Relaxed structures: P63/m Si3N4(10-10) on P21/c Ba2Bi2O5(100)

2 cells of Si3N4(10-10) on 1 of Ba2Bi2O5(100), with [0001] along [001]; the film is strained by +4.6% and −0.7% in the plane and −0.9% along its normal. The learned potential PET-MAD placed the film on the substrate, for up to three pairs of terminations. DFT then relaxed up to 6 Å on each side of the interface, with the rest of the substrate held and the rest of the film rigid, and the same atoms of each slab alone.

The interface (12 Ba, 12 Bi, 48 N, 30 O and 36 Si atoms), relaxed in r2SCAN+rVV10:
138
Lattice="6.07 0 0 0 7.5427 0 0 0 53.76" pbc="T T F"
O 1.808 7.07 6.772
Bi 3.832 6.726 7.175
Bi 0.989 4.938 7.329
O 2.834 5.28 8.446
O 3.894 0.671 8.591
O 0.872 3.204 8.608
O 5.75 5.82 8.691
Ba 1.098 0.698 8.964
Ba 4.253 3.173 9.1
Ba 4.247 6.971 10.914
Ba 1.202 4.371 10.952
O 5.733 1.787 11.329
O 1.421 6.911 11.32
O 2.715 2.033 11.368
O 4.399 4.449 11.375
Bi 1.514 0.923 12.683
Bi 4.549 2.849 12.683
O 3.368 0 13.6
O 0.333 3.771 13.6
Bi 2.187 4.694 14.517
Bi 5.221 6.62 14.517
O 5.338 0.665 15.839
O 2.303 3.107 15.839
O 4.019 5.541 15.858
O 0.984 5.773 15.858
Ba 2.496 0.582 16.244
Ba 5.531 3.19 16.244
Ba 2.555 4.353 18.169
Ba 5.59 6.961 18.169
O 1.033 1.77 18.556
O 4.068 2.001 18.556
O 5.784 4.436 18.575
O 2.748 6.878 18.575
Bi 2.865 0.923 19.897
Bi 5.9 2.849 19.897
O 4.719 0 20.814
O 1.684 3.771 20.814
Bi 3.538 4.694 21.731
Bi 0.503 6.62 21.731
O 3.713 3.051 22.975
O 5.342 5.562 23.047
O 0.628 0.604 23.113
O 2.321 5.709 23.098
Ba 0.816 3.155 23.383
Ba 3.819 0.553 23.537
Ba 3.9 4.393 25.299
Ba 0.808 6.943 25.482
O 2.154 1.863 25.659
O 0.574 4.416 25.681
O 3.706 6.863 25.949
O 5.309 1.729 25.97
Bi 0.849 2.862 26.992
Bi 3.706 0.96 27.254
O 3.163 3.803 27.604
Si 3.25 4.269 29.137
N 1.737 0.508 29.486
N 4.837 0.505 29.518
N 1.77 5.164 29.522
N 4.737 5.163 29.5
N 3.269 2.834 30.098
Si 0.219 4.621 30.066
N 0.226 2.917 30.168
Si 1.76 1.935 30.36
Si 4.776 1.954 30.376
Si 1.821 6.678 30.407
Si 4.696 6.661 30.423
N 0.215 6.153 31.315
N 3.257 6.505 31.44
N 1.736 1.58 32.059
N 4.781 1.578 32.064
Si 0.225 1.537 32.926
Si 3.257 1.524 32.926
Si 0.221 6.069 33.139
Si 3.256 6.121 33.135
N 1.743 5.264 33.545
N 4.769 5.264 33.546
N 0.223 0.098 33.879
N 3.256 0.119 33.919
N 0.222 2.936 33.93
N 3.257 2.932 33.928
Si 1.74 3.714 34.355
Si 4.774 3.714 34.355
Si 0.222 0.347 35.615
Si 3.257 0.347 35.615
N 1.74 1.118 36.099
N 4.775 1.118 36.099
N 1.74 3.911 36.072
N 4.774 3.911 36.072
N 0.221 6.302 36.311
N 3.256 6.302 36.311
Si 1.738 5.501 36.744
Si 4.773 5.501 36.744
Si 1.738 2.528 37.108
Si 4.773 2.528 37.108
N 0.22 2.497 38.019
N 3.255 2.497 38.019
N 1.738 5.339 38.47
N 4.773 5.339 38.47
Si 0.22 5.304 39.381
Si 3.255 5.304 39.381
Si 0.22 2.331 39.743
Si 3.255 2.331 39.743
N 1.737 1.527 40.172
N 4.772 1.527 40.172
N 0.22 3.921 40.418
N 3.255 3.921 40.418
N 0.222 6.714 40.394
N 3.257 6.714 40.394
Si 1.74 7.486 40.876
Si 4.774 7.486 40.876
Si 0.222 4.118 42.135
Si 3.257 4.118 42.135
N 1.74 4.892 42.543
N 4.774 4.892 42.543
N 1.74 0.185 42.604
N 4.775 0.185 42.604
N 0.221 2.575 42.952
N 3.256 2.575 42.952
Si 1.738 1.747 43.353
Si 4.773 1.747 43.353
Si 1.738 6.283 43.55
Si 4.773 6.283 43.55
N 0.221 6.211 44.396
N 3.256 6.211 44.396
N 1.739 1.602 45.149
N 4.774 1.602 45.149
Si 0.222 1.041 46.107
Si 3.257 1.041 46.107
Si 0.221 5.803 46.102
Si 3.256 5.803 46.102
N 1.738 4.837 46.279
N 4.773 4.837 46.279
Si 1.739 3.167 46.473
Si 4.774 3.167 46.473
N 0.22 7.21 46.942
N 3.255 7.21 46.942
N 0.221 2.576 46.995
N 3.256 2.576 46.995

The strained slab of P63/m Si3N4(10-10) alone (48 N and 36 Si atoms), relaxed in r2SCAN+rVV10:
84
Lattice="6.07 0 0 0 7.5427 0 0 0 30.72" pbc="T T F"
N 1.732 5.263 6.606
N 4.767 5.263 6.606
N 1.731 0.62 6.66
N 4.766 0.619 6.659
Si 0.214 4.656 7.104
Si 3.249 4.656 7.104
N 0.214 2.995 7.323
N 3.249 2.995 7.323
Si 1.732 2.026 7.49
Si 4.767 2.026 7.49
Si 1.732 6.796 7.503
Si 4.767 6.796 7.502
N 0.214 6.241 8.455
N 3.249 6.241 8.455
N 1.732 1.625 9.203
N 4.766 1.625 9.203
Si 0.214 1.555 10.049
Si 3.249 1.555 10.049
Si 0.214 6.095 10.249
Si 3.249 6.095 10.249
N 1.732 5.266 10.656
N 4.767 5.266 10.656
N 0.214 0.112 11.004
N 3.249 0.112 11.004
N 0.214 2.945 11.065
N 3.249 2.945 11.065
Si 1.732 3.719 11.47
Si 4.767 3.719 11.47
Si 0.214 0.352 12.73
Si 3.249 0.352 12.73
N 1.732 1.123 13.214
N 4.767 1.123 13.214
N 1.732 3.916 13.187
N 4.767 3.916 13.187
N 0.213 6.307 13.426
N 3.248 6.307 13.426
Si 1.73 5.505 13.859
Si 4.766 5.505 13.859
Si 1.73 2.533 14.223
Si 4.765 2.533 14.223
N 0.212 2.502 15.133
N 3.247 2.502 15.133
N 1.73 5.344 15.585
N 4.765 5.344 15.585
Si 0.212 5.309 16.496
Si 3.247 5.309 16.496
Si 0.212 2.336 16.858
Si 3.247 2.336 16.858
N 1.729 1.532 17.287
N 4.764 1.532 17.287
N 0.212 3.926 17.532
N 3.247 3.926 17.532
N 0.214 6.719 17.508
N 3.249 6.719 17.508
Si 1.732 7.491 17.99
Si 4.767 7.491 17.99
Si 0.214 4.123 19.25
Si 3.249 4.123 19.25
N 1.732 0.19 19.718
N 4.767 0.19 19.718
N 1.732 4.896 19.658
N 4.767 4.896 19.658
N 0.213 2.58 20.067
N 3.248 2.58 20.067
Si 1.73 1.752 20.467
Si 4.766 1.752 20.467
Si 1.73 6.288 20.665
Si 4.765 6.288 20.665
N 0.213 6.216 21.511
N 3.248 6.216 21.511
N 1.731 1.607 22.264
N 4.766 1.607 22.264
Si 0.214 1.046 23.222
Si 3.249 1.046 23.222
Si 0.213 5.808 23.217
Si 3.248 5.808 23.217
N 1.73 4.842 23.394
N 4.765 4.842 23.394
Si 1.731 3.171 23.588
Si 4.766 3.171 23.588
N 0.213 2.581 24.11
N 3.248 2.581 24.11
N 0.212 7.215 24.057
N 3.248 7.215 24.057
